Relaxed structures from a DFT study of interstitial He at the intrinsic stacking fault on (111) in SiC (F-43m)

They can include metastable forms, forms that only their symmetry keeps from distorting, and reference structures, such as a clean host or a free molecule. Many lattices were held, and may come from another functional. Learned potentials proposed many of the starting structures, and made any amorphous part.

A periodic cell with the fault and a point defect at one site (132 C, 1 He and 132 Si atoms), relaxed in r2SCAN:
265
Lattice="9.2362 -5.3325 0 0 10.6651 0 0 0 27.6685" pbc="T T T"
C 4.618 -2.666 1.876
C 7.697 -2.666 1.876
C 0 0.001 1.876
C 3.079 0 1.876
C 6.158 0 1.876
C 1.54 2.666 1.876
C 4.618 2.667 1.876
C 7.697 2.667 1.876
C 0 5.333 1.876
C 3.079 5.333 1.876
C 6.158 5.333 1.876
C 1.54 7.999 1.876
Si 6.157 -3.554 2.503
Si 1.54 -0.888 2.503
Si 4.618 -0.888 2.502
Si 7.697 -0.888 2.503
Si 0 1.778 2.503
Si 3.079 1.778 2.503
Si 6.158 1.778 2.503
Si 1.54 4.444 2.503
Si 4.619 4.444 2.503
Si 7.698 4.444 2.503
Si 0 7.11 2.503
Si 3.079 7.11 2.503
C 6.157 -3.554 4.389
C 1.54 -0.888 4.389
C 4.617 -0.888 4.388
C 7.696 -0.888 4.389
C 0 1.778 4.389
C 3.079 1.778 4.389
C 6.159 1.779 4.389
C 1.539 4.443 4.389
C 4.619 4.444 4.389
C 7.698 4.445 4.389
C 0.001 7.109 4.389
C 3.079 7.109 4.389
Si 7.697 -4.443 5.015
Si 3.078 -1.778 5.015
Si 6.155 -1.776 5.015
Si 9.235 -1.777 5.015
Si 1.539 0.889 5.018
Si 4.619 0.89 5.015
Si 7.697 0.889 5.016
Si 3.08 3.555 5.015
Si 6.16 3.557 5.015
Si 1.54 6.219 5.015
Si 4.618 6.221 5.017
Si 0.001 8.887 5.015
C 7.695 -4.442 6.901
C 6.153 -1.775 6.901
C 9.233 -1.777 6.901
C 1.539 0.889 6.904
C 4.62 0.891 6.901
C 7.697 0.889 6.903
C 3.081 3.555 6.901
C 6.162 3.557 6.901
C 1.539 6.216 6.901
C 4.618 6.221 6.903
C 0.001 8.885 6.901
C 3.078 8.885 6.901
Si 7.691 -2.663 7.522
Si 3.081 -0.002 7.528
Si 6.157 0.002 7.531
Si 9.235 -0.002 7.53
Si 1.539 2.669 7.529
Si 4.624 2.669 7.522
Si 7.699 2.666 7.53
Si 3.08 5.331 7.531
Si 6.158 5.334 7.53
Si 9.233 5.331 7.529
Si 1.539 7.992 7.522
Si 4.616 7.998 7.53
C 7.673 -2.653 9.409
C 3.09 -0.007 9.408
C 6.156 0.004 9.418
C 9.233 -0.003 9.418
C 1.539 2.679 9.409
C 4.641 2.68 9.409
C 7.7 2.664 9.418
C 3.082 5.33 9.418
C 6.158 5.336 9.418
C 9.224 5.326 9.408
C 1.539 7.971 9.409
C 4.614 7.997 9.418
Si 9.189 -3.528 10.027
Si 4.619 -0.89 10.044
Si 7.691 -0.881 10.047
Si 3.126 1.804 10.027
Si 6.166 1.778 10.047
Si 9.232 1.769 10.047
Si 1.539 4.445 10.044
Si 7.696 4.443 10.044
Si 4.623 4.451 10.047
Si 3.083 7.101 10.047
Si 6.148 7.11 10.047
Si 1.539 9.722 10.027
He 1.54 0.889 10.678
C 6.154 -3.554 11.933
C 9.223 -3.548 11.944
C 4.616 -0.888 11.934
C 7.694 -0.886 11.933
C 3.091 1.785 11.944
C 6.16 1.779 11.933
C 1.539 4.442 11.934
C 4.621 4.446 11.933
C 7.698 4.445 11.934
C 0 7.107 11.933
C 3.079 7.106 11.933
C 1.539 9.762 11.944
Si 7.694 -4.441 12.569
Si 6.155 -1.776 12.566
Si 9.232 -1.777 12.569
Si 1.539 0.889 12.624
Si 4.621 0.891 12.569
Si 7.697 0.889 12.566
Si 3.082 3.556 12.569
Si 6.16 3.556 12.566
Si 1.539 6.218 12.566
Si 4.618 6.221 12.566
Si 0.001 8.884 12.569
Si 3.077 8.883 12.569
C 3.08 -1.778 14.462
C 6.158 -1.777 14.458
C 1.539 0.889 14.486
C 4.619 0.888 14.462
C 7.697 0.889 14.457
C 0 3.557 14.462
C 3.078 3.557 14.462
C 6.157 3.555 14.458
C 9.235 3.555 14.462
C 1.539 6.222 14.458
C 4.618 6.221 14.458
C 7.696 6.221 14.462
Si 6.156 -3.555 15.09
Si 9.231 -3.551 15.099
Si 4.619 -0.889 15.092
Si 7.696 -0.888 15.09
Si 3.084 1.781 15.098
Si 6.158 1.778 15.09
Si 1.539 4.445 15.091
Si 4.618 4.445 15.09
Si 7.696 4.443 15.091
Si -0.001 7.11 15.09
Si 3.079 7.11 15.09
Si 1.539 9.77 15.098
C 6.157 -3.554 16.982
C 9.235 -3.554 16.987
C 4.618 -0.888 16.983
C 7.696 -0.888 16.982
C 3.08 1.779 16.986
C 6.158 1.778 16.982
C 1.539 4.444 16.983
C 4.619 4.445 16.982
C 7.697 4.444 16.983
C 0 7.11 16.982
C 3.079 7.11 16.982
C 1.54 9.775 16.986
Si 7.696 -4.443 17.61
Si 3.08 -1.778 17.61
Si 6.157 -1.777 17.608
Si 1.54 0.889 17.61
Si 4.619 0.889 17.609
Si 7.697 0.889 17.608
Si 0 3.557 17.609
Si 3.079 3.557 17.609
Si 6.158 3.556 17.608
Si 1.539 6.222 17.608
Si 4.618 6.222 17.608
Si -0.001 8.887 17.609
C 7.697 -4.443 19.495
C 3.079 -1.777 19.494
C 6.158 -1.777 19.494
C 1.54 0.89 19.494
C 4.619 0.889 19.494
C 7.697 0.89 19.494
C 0 3.556 19.494
C 3.079 3.557 19.494
C 6.157 3.556 19.494
C 1.539 6.222 19.493
C 4.618 6.222 19.493
C 0 8.888 19.494
Si 4.618 -2.666 20.121
Si 7.697 -2.665 20.121
Si 0 0.001 20.121
Si 3.079 0.001 20.121
Si 6.158 0.001 20.121
Si 1.54 2.667 20.121
Si 4.618 2.667 20.121
Si 7.697 2.667 20.121
Si 0 5.334 20.121
Si 3.079 5.334 20.121
Si 6.157 5.333 20.121
Si 1.539 8 20.121
C 4.618 -2.665 22.007
C 7.697 -2.665 22.007
C 0 0.001 22.007
C 3.079 0.001 22.007
C 6.158 0.001 22.007
C 1.54 2.667 22.007
C 4.619 2.667 22.007
C 7.697 2.667 22.007
C 0 5.334 22.007
C 3.079 5.334 22.007
C 6.158 5.334 22.007
C 1.539 8 22.007
Si 6.158 -3.554 22.634
Si 1.54 -0.888 22.633
Si 4.618 -0.888 22.633
Si 7.697 -0.888 22.633
Si 0 1.779 22.633
Si 3.079 1.779 22.633
Si 6.158 1.778 22.633
Si 1.54 4.445 22.633
Si 4.618 4.445 22.633
Si 7.697 4.445 22.634
Si 0 7.111 22.634
Si 3.079 7.111 22.633
C 6.158 -3.554 24.519
C 1.54 -0.888 24.519
C 4.618 -0.888 24.519
C 7.697 -0.888 24.519
C 0 1.778 24.519
C 3.079 1.778 24.519
C 6.158 1.778 24.519
C 1.54 4.445 24.519
C 4.619 4.445 24.519
C 7.697 4.445 24.519
C 0 7.111 24.519
C 3.079 7.111 24.519
Si 7.697 -4.443 25.146
Si 3.079 -1.777 25.146
Si 6.158 -1.777 25.146
Si 1.54 0.89 25.146
Si 4.619 0.89 25.146
Si 7.697 0.889 25.146
Si 0 3.556 25.146
Si 3.079 3.556 25.146
Si 6.158 3.556 25.146
Si 1.54 6.222 25.146
Si 4.618 6.222 25.146
Si 0 8.888 25.146
C 7.697 -4.443 27.032
C 3.079 -1.777 27.032
C 6.158 -1.777 27.032
C 1.54 0.889 27.032
C 4.619 0.889 27.032
C 7.697 0.889 27.032
C 0 3.555 27.032
C 3.079 3.556 27.032
C 6.158 3.556 27.032
C 1.54 6.222 27.032
C 4.618 6.222 27.032
C 0 8.888 27.032
Si 4.618 -2.666 27.659
Si 7.697 -2.666 27.659
Si 0.001 0.001 27.659
Si 3.079 0.001 27.659
Si 6.158 0 27.659
Si 1.54 2.667 27.659
Si 4.619 2.667 27.659
Si 7.697 2.667 27.659
Si 0 5.333 27.659
Si 3.079 5.333 27.659
Si 6.158 5.333 27.659
Si 1.54 7.999 27.659

A periodic cell with the fault and a point defect at one site (132 C, 1 He and 132 Si atoms), relaxed in r2SCAN:
265
Lattice="9.2362 -5.3325 0 0 10.6651 0 0 0 27.6685" pbc="T T T"
C 7.673 -2.653 1.866
C 3.09 -0.007 1.866
C 6.157 0.004 1.875
C 9.234 -0.002 1.875
C 1.54 2.68 1.866
C 4.642 2.68 1.866
C 7.701 2.665 1.875
C 3.082 5.33 1.875
C 6.158 5.337 1.875
C 9.225 5.326 1.866
C 1.54 7.972 1.866
C 4.615 7.998 1.875
Si 9.19 -3.528 2.485
Si 4.62 -0.889 2.502
Si 7.692 -0.881 2.505
Si 3.126 1.805 2.485
Si 6.167 1.778 2.505
Si 9.232 1.769 2.505
Si 1.54 4.445 2.502
Si 7.696 4.443 2.502
Si 4.624 4.452 2.505
Si 3.083 7.102 2.505
Si 6.148 7.111 2.505
Si 1.54 9.722 2.485
He 1.539 0.889 3.137
C 6.155 -3.554 4.392
C 9.224 -3.548 4.403
C 4.617 -0.888 4.392
C 7.695 -0.887 4.392
C 3.092 1.785 4.403
C 6.161 1.779 4.392
C 1.54 4.442 4.392
C 4.621 4.446 4.392
C 7.698 4.445 4.392
C 0 7.107 4.392
C 3.08 7.107 4.392
C 1.54 9.762 4.403
Si 7.694 -4.441 5.023
Si 6.156 -1.776 5.02
Si 9.233 -1.776 5.023
Si 4.622 0.891 5.023
Si 7.697 0.889 5.02
Si 3.083 3.557 5.023
Si 6.16 3.556 5.02
Si 1.54 6.219 5.02
Si 4.618 6.221 5.02
Si 0.001 8.884 5.023
Si 3.079 8.884 5.023
Si 1.54 0.889 5.078
C 3.081 -1.778 6.911
C 6.159 -1.778 6.908
C 1.54 0.889 6.938
C 4.62 0.888 6.911
C 7.697 0.889 6.908
C 0.001 3.557 6.911
C 3.079 3.557 6.911
C 6.157 3.555 6.908
C 9.235 3.554 6.911
C 1.54 6.222 6.908
C 4.619 6.221 6.908
C 7.696 6.22 6.911
Si 4.62 -2.667 7.536
Si 7.697 -2.666 7.536
Si 3.085 -0.003 7.545
Si 6.159 -0.001 7.536
Si 1.54 2.673 7.545
Si 4.618 2.666 7.536
Si 7.696 2.666 7.536
Si 0.001 5.334 7.536
Si 3.079 5.334 7.536
Si 6.157 5.332 7.536
Si 9.231 5.329 7.545
Si 1.54 7.999 7.536
C 4.62 -2.667 9.423
C 7.697 -2.666 9.423
C 3.081 -0.001 9.428
C 6.159 -0.001 9.423
C 1.54 2.668 9.428
C 4.619 2.666 9.423
C 7.697 2.666 9.423
C 0.001 5.333 9.423
C 3.079 5.334 9.423
C 6.157 5.332 9.423
C 9.235 5.331 9.428
C 1.54 7.999 9.423
Si 6.158 -3.555 10.049
Si 7.698 -0.889 10.049
Si 6.158 1.777 10.049
Si 4.618 4.444 10.049
Si 0 7.11 10.049
Si 3.08 7.111 10.049
Si 1.54 -0.889 10.051
Si 4.621 -0.89 10.051
Si 0 1.778 10.051
Si 3.08 1.778 10.051
Si 1.54 4.446 10.051
Si 7.696 4.443 10.051
C 6.158 -3.555 11.935
C 1.54 -0.889 11.936
C 4.619 -0.889 11.936
C 7.698 -0.889 11.935
C 0 1.778 11.936
C 3.079 1.778 11.936
C 6.158 1.778 11.935
C 1.54 4.445 11.936
C 4.618 4.444 11.935
C 7.697 4.443 11.936
C 0 7.111 11.935
C 3.079 7.111 11.935
Si 7.697 -4.444 12.567
Si 3.08 -1.777 12.567
Si 6.159 -1.778 12.567
Si 1.54 0.889 12.567
Si 4.619 0.889 12.567
Si 7.697 0.889 12.566
Si 0 3.555 12.567
Si 3.079 3.555 12.567
Si 6.157 3.555 12.567
Si 1.54 6.222 12.567
Si 4.619 6.221 12.567
Si 0 8.888 12.567
C 7.697 -4.444 14.457
C 3.079 -1.777 14.457
C 6.158 -1.777 14.457
C 1.54 0.889 14.457
C 4.619 0.889 14.457
C 7.697 0.889 14.457
C 0 3.555 14.457
C 3.079 3.555 14.457
C 6.158 3.555 14.457
C 1.54 6.222 14.457
C 4.619 6.222 14.457
C 0 8.888 14.457
Si 6.158 -3.555 15.088
Si 1.54 -0.889 15.087
Si 4.619 -0.889 15.088
Si 7.697 -0.888 15.088
Si 0 1.778 15.088
Si 3.079 1.778 15.088
Si 6.158 1.778 15.088
Si 1.54 4.444 15.088
Si 4.618 4.444 15.088
Si 7.697 4.444 15.087
Si 0 7.11 15.088
Si 3.079 7.11 15.088
C 6.158 -3.555 16.978
C 1.54 -0.889 16.978
C 4.618 -0.889 16.978
C 7.697 -0.888 16.978
C 0 1.778 16.978
C 3.079 1.778 16.978
C 6.158 1.778 16.978
C 1.54 4.444 16.978
C 4.618 4.444 16.978
C 7.697 4.444 16.978
C 0 7.11 16.978
C 3.079 7.11 16.978
Si 7.697 -4.444 17.604
Si 3.079 -1.777 17.604
Si 6.158 -1.777 17.604
Si 1.54 0.889 17.604
Si 4.618 0.889 17.604
Si 7.697 0.889 17.604
Si 0 3.555 17.604
Si 3.079 3.555 17.604
Si 6.158 3.555 17.604
Si 1.54 6.222 17.604
Si 4.618 6.222 17.604
Si 0 8.888 17.604
C 7.697 -4.444 19.489
C 3.079 -1.777 19.489
C 6.158 -1.777 19.489
C 1.54 0.889 19.489
C 4.618 0.889 19.489
C 7.697 0.889 19.489
C 0 3.555 19.489
C 3.079 3.555 19.489
C 6.158 3.555 19.489
C 1.54 6.221 19.489
C 4.618 6.221 19.489
C 0 8.888 19.489
Si 4.618 -2.666 20.116
Si 7.697 -2.666 20.116
Si 0 0 20.116
Si 3.079 0 20.116
Si 6.158 0 20.116
Si 1.54 2.666 20.116
Si 4.618 2.666 20.116
Si 7.697 2.666 20.116
Si 0 5.333 20.116
Si 3.079 5.333 20.116
Si 6.158 5.333 20.116
Si 1.54 7.999 20.116
C 4.618 -2.666 22.002
C 7.697 -2.666 22.002
C 0 0 22.002
C 3.079 0 22.002
C 6.157 0 22.002
C 1.54 2.666 22.002
C 4.618 2.667 22.002
C 7.697 2.666 22.002
C 0 5.332 22.002
C 3.079 5.332 22.002
C 6.158 5.333 22.002
C 1.539 7.999 22.002
Si 6.157 -3.555 22.629
Si 1.54 -0.888 22.629
Si 4.618 -0.888 22.628
Si 7.697 -0.888 22.629
Si 0 1.778 22.629
Si 3.079 1.778 22.629
Si 6.158 1.778 22.629
Si 1.54 4.444 22.628
Si 4.619 4.444 22.629
Si 7.698 4.444 22.628
Si 0 7.11 22.628
Si 3.079 7.11 22.628
C 6.157 -3.554 24.514
C 1.539 -0.888 24.514
C 4.617 -0.888 24.514
C 7.696 -0.888 24.514
C 0 1.778 24.515
C 3.079 1.778 24.515
C 6.158 1.778 24.514
C 1.539 4.443 24.514
C 4.619 4.444 24.514
C 7.698 4.445 24.514
C 0 7.109 24.514
C 3.079 7.109 24.514
Si 7.697 -4.443 25.14
Si 3.078 -1.778 25.141
Si 6.156 -1.776 25.14
Si 1.539 0.889 25.143
Si 4.618 0.89 25.141
Si 7.697 0.889 25.142
Si -0.001 3.555 25.141
Si 3.08 3.555 25.141
Si 6.16 3.556 25.14
Si 1.539 6.219 25.14
Si 4.618 6.222 25.142
Si 0.001 8.887 25.141
C 7.696 -4.442 27.026
C 6.153 -1.775 27.026
C 9.234 -1.777 27.026
C 1.54 0.889 27.029
C 4.62 0.891 27.026
C 7.697 0.889 27.029
C 3.081 3.555 27.026
C 6.162 3.558 27.026
C 1.539 6.216 27.026
C 4.618 6.221 27.029
C 0.001 8.885 27.026
C 3.078 8.885 27.026
Si 7.691 -2.663 27.648
Si 4.624 2.67 27.648
Si 1.54 7.992 27.648
Si 3.082 -0.002 27.654
Si 6.157 0.002 27.656
Si 9.235 -0.001 27.656
Si 1.539 2.67 27.654
Si 7.699 2.666 27.656
Si 3.08 5.331 27.656
Si 6.158 5.335 27.656
Si 9.234 5.331 27.654
Si 4.616 7.998 27.656

A periodic cell with the fault and a point defect at one site (132 C, 1 He and 132 Si atoms), relaxed in r2SCAN:
265
Lattice="9.2362 -5.3325 0 0 10.6651 0 0 0 27.6685" pbc="T T T"
C 0 0 1.824
C 4.619 -2.667 1.875
C 7.691 -2.659 1.869
C 3.089 0.001 1.869
C 6.158 0 1.874
C 1.546 2.674 1.869
C 4.618 2.666 1.875
C 7.693 2.657 1.869
C 0 5.333 1.875
C 3.079 5.332 1.874
C 6.148 5.333 1.869
C 1.544 7.989 1.869
Si 6.158 -3.555 2.503
Si 1.562 -0.902 2.485
Si 4.623 -0.89 2.504
Si 7.696 -0.884 2.504
Si 0 1.803 2.485
Si 3.08 1.777 2.504
Si 6.154 1.774 2.504
Si 1.541 4.448 2.504
Si 4.614 4.442 2.504
Si 7.675 4.43 2.484
Si 0.001 7.109 2.504
Si 3.083 7.106 2.504
He 0 0 3.76
C 6.149 -3.551 4.393
C 1.58 -0.912 4.409
C 4.626 -0.891 4.393
C 7.695 -0.883 4.393
C 0 1.824 4.409
C 3.088 1.782 4.393
C 6.153 1.772 4.393
C 4.612 4.442 4.393
C 7.657 4.42 4.409
C 1.542 4.45 4.393
C 0 7.1 4.393
C 3.084 7.104 4.393
Si 7.675 -4.432 5.039
Si 3.099 -1.789 5.029
Si 6.16 -1.774 5.021
Si 1.562 0.901 5.039
Si 4.62 0.884 5.021
Si 7.693 0.889 5.021
Si 6.138 3.543 5.029
Si 0.001 3.578 5.029
Si 3.077 3.558 5.021
Si 1.544 6.221 5.021
Si 4.617 6.217 5.021
Si 0.001 8.862 5.039
C 7.694 -4.442 6.919
C 3.085 -1.781 6.915
C 6.159 -1.778 6.909
C 1.544 0.891 6.919
C 4.618 0.887 6.909
C 7.696 0.89 6.909
C 0 3.562 6.915
C 3.078 3.555 6.909
C 6.152 3.551 6.916
C 1.541 6.222 6.909
C 4.619 6.22 6.909
C 0.001 8.883 6.919
Si 4.622 -2.669 7.54
Si 7.698 -2.662 7.54
Si 0 0 7.538
Si 3.082 -0.003 7.541
Si 6.158 0 7.537
Si 1.539 2.67 7.54
Si 4.615 2.664 7.54
Si 7.693 2.665 7.54
Si 0 5.336 7.54
Si 3.079 5.332 7.537
Si 6.155 5.33 7.54
Si 1.544 7.997 7.541
C 4.621 -2.668 9.425
C 7.698 -2.665 9.425
C 0 0 9.424
C 3.08 -0.001 9.426
C 6.158 0 9.423
C 1.539 2.667 9.426
C 4.616 2.665 9.425
C 7.696 2.665 9.426
C 0 5.335 9.425
C 3.079 5.332 9.423
C 6.157 5.331 9.426
C 1.541 7.998 9.426
Si 6.159 -3.556 10.051
Si 1.54 -0.889 10.051
Si 4.62 -0.89 10.051
Si 7.698 -0.888 10.051
Si 0 1.778 10.051
Si 3.078 1.777 10.052
Si 6.157 1.777 10.051
Si 1.54 4.445 10.051
Si 4.618 4.443 10.051
Si 7.697 4.443 10.05
Si 0 7.111 10.052
Si 3.08 7.109 10.051
C 6.158 -3.556 11.936
C 1.54 -0.889 11.936
C 4.619 -0.889 11.936
C 7.697 -0.888 11.936
C 0 1.777 11.936
C 3.079 1.777 11.936
C 6.158 1.777 11.936
C 1.54 4.444 11.936
C 4.618 4.443 11.936
C 7.697 4.443 11.936
C 0 7.11 11.936
C 3.08 7.11 11.936
Si 7.697 -4.444 12.567
Si 3.079 -1.778 12.567
Si 6.158 -1.778 12.567
Si 1.54 0.888 12.567
Si 4.618 0.888 12.567
Si 7.697 0.889 12.567
Si 0 3.555 12.567
Si 3.079 3.555 12.567
Si 6.158 3.555 12.567
Si 1.54 6.221 12.567
Si 4.619 6.221 12.567
Si 0 8.888 12.567
C 7.697 -4.444 14.457
C 3.079 -1.778 14.457
C 6.158 -1.778 14.457
C 1.54 0.888 14.457
C 4.619 0.888 14.457
C 7.697 0.889 14.457
C 0.001 3.555 14.457
C 3.079 3.555 14.457
C 6.158 3.555 14.457
C 1.54 6.221 14.457
C 4.619 6.221 14.457
C 0.001 8.887 14.457
Si 6.158 -3.555 15.087
Si 1.54 -0.889 15.087
Si 4.619 -0.889 15.087
Si 7.697 -0.889 15.087
Si 0.001 1.777 15.087
Si 3.079 1.777 15.087
Si 6.158 1.777 15.087
Si 1.54 4.444 15.087
Si 4.619 4.444 15.087
Si 7.697 4.444 15.087
Si 0 7.11 15.087
Si 3.079 7.11 15.087
C 6.158 -3.555 16.978
C 1.54 -0.889 16.978
C 4.618 -0.889 16.978
C 7.697 -0.889 16.978
C 0 1.777 16.978
C 3.079 1.777 16.978
C 6.158 1.777 16.978
C 1.54 4.443 16.978
C 4.619 4.443 16.978
C 7.697 4.444 16.978
C 0 7.11 16.978
C 3.079 7.11 16.978
Si 7.697 -4.444 17.603
Si 3.079 -1.778 17.603
Si 6.158 -1.778 17.603
Si 1.54 0.888 17.603
Si 4.619 0.888 17.603
Si 7.697 0.888 17.603
Si 0 3.555 17.603
Si 3.079 3.555 17.603
Si 6.158 3.555 17.603
Si 1.54 6.221 17.603
Si 4.618 6.221 17.603
Si 0 8.887 17.603
C 7.697 -4.444 19.488
C 3.079 -1.778 19.488
C 6.158 -1.778 19.488
C 1.54 0.888 19.488
C 4.619 0.888 19.488
C 7.697 0.888 19.488
C 0 3.554 19.488
C 3.079 3.555 19.488
C 6.158 3.555 19.488
C 1.54 6.221 19.488
C 4.618 6.221 19.488
C 0 8.887 19.488
Si 4.618 -2.666 20.115
Si 7.697 -2.667 20.115
Si 0 0 20.115
Si 3.079 0 20.115
Si 6.158 0 20.115
Si 1.54 2.666 20.115
Si 4.619 2.666 20.115
Si 7.697 2.666 20.115
Si 0 5.332 20.115
Si 3.079 5.332 20.115
Si 6.158 5.332 20.115
Si 1.54 7.998 20.115
C 4.618 -2.666 22
C 7.697 -2.667 22
C 0.001 0 22
C 3.079 0 22
C 6.158 -0.001 22.001
C 1.54 2.666 22
C 4.619 2.666 22
C 7.697 2.666 22
C 0 5.331 22
C 3.079 5.332 22.001
C 6.158 5.332 22
C 1.54 7.998 22
Si 6.157 -3.555 22.626
Si 1.54 -0.889 22.627
Si 4.618 -0.889 22.627
Si 7.697 -0.89 22.627
Si 0.001 1.777 22.627
Si 3.08 1.778 22.626
Si 6.158 1.777 22.627
Si 1.54 4.443 22.627
Si 4.619 4.444 22.627
Si 7.697 4.443 22.627
Si 0 7.109 22.626
Si 3.079 7.11 22.627
C 6.156 -3.554 24.511
C 1.54 -0.889 24.512
C 4.618 -0.889 24.513
C 7.697 -0.89 24.513
C 0 1.777 24.512
C 3.081 1.778 24.511
C 6.159 1.777 24.513
C 1.54 4.443 24.513
C 4.619 4.444 24.513
C 7.697 4.443 24.512
C 0 7.107 24.511
C 3.078 7.11 24.513
Si 7.695 -4.443 25.136
Si 3.079 -1.778 25.14
Si 6.157 -1.778 25.14
Si 1.542 0.89 25.136
Si 4.619 0.889 25.14
Si 7.698 0.887 25.14
Si 0.001 3.554 25.14
Si 3.08 3.555 25.14
Si 6.158 3.555 25.14
Si 1.539 6.22 25.14
Si 4.618 6.222 25.14
Si 0.001 8.884 25.136
C 7.693 -4.442 27.019
C 3.079 -1.778 27.027
C 6.156 -1.777 27.026
C 1.544 0.891 27.019
C 4.62 0.89 27.026
C 7.698 0.886 27.026
C 0.001 3.554 27.027
C 3.081 3.555 27.026
C 6.158 3.555 27.027
C 1.54 6.219 27.026
C 4.617 6.222 27.026
C 0 8.882 27.019
Si 0 0 27.63
Si 4.618 -2.666 27.655
Si 7.695 -2.665 27.651
Si 3.081 0.001 27.651
Si 6.158 0 27.655
Si 1.542 2.667 27.651
Si 4.619 2.666 27.655
Si 7.698 2.663 27.651
Si 0 5.331 27.655
Si 3.079 5.332 27.655
Si 6.156 5.334 27.651
Si 1.54 7.996 27.651
